Relaxed crystal structures

Mg2Al3Ge4 (P-3m1), relaxed in r2SCAN:
{"group": "P-3m1", "cell": {"a": 3.405, "c": 17.074}, "sites": [["Al", "1a", 0, 0, 0], ["Ge", "2d", "1/3", "2/3", 0.1033], ["Mg", "2d", "1/3", "2/3", 0.7794], ["Ge", "2c", 0, 0, 0.3398], ["Al", "2d", "1/3", "2/3", 0.4416]]}

Pd3Al2Ge4 (I4/mcm), relaxed in r2SCAN:
{"group": "I4/mcm", "cell": {"a": 6.036, "c": 16.148}, "sites": [["Pd", "4a", 0, 0, 0.25], ["Pd", "8f", 0, 0, 0.0838], ["Al", "8h", 0.1669, 0.6669, 0], ["Ge", "16l", 0.1488, 0.6488, 0.3399]]}

Ga2Al3Ge4 (P-3m1), relaxed in r2SCAN:
{"group": "P-3m1", "cell": {"a": 2.986, "c": 20.99}, "sites": [["Al", "1a", 0, 0, 0], ["Ge", "2d", "1/3", "2/3", 0.1029], ["Ga", "2d", "1/3", "2/3", 0.7749], ["Ge", "2c", 0, 0, 0.3459], ["Al", "2d", "1/3", "2/3", 0.4484]]}

Pd2Al3Ge4 (I4/mmm), relaxed in PBEsol:
{"group": "I4/mmm", "cell": {"a": 3.008, "c": 32.43}, "sites": [["Al", "2a", 0, 0, 0], ["Pd", "4e", 0, 0, 0.4528], ["Al", "4e", 0, 0, 0.0955], ["Ge", "4e", 0, 0, 0.3468], ["Ge", "4e", 0, 0, 0.2201]]}
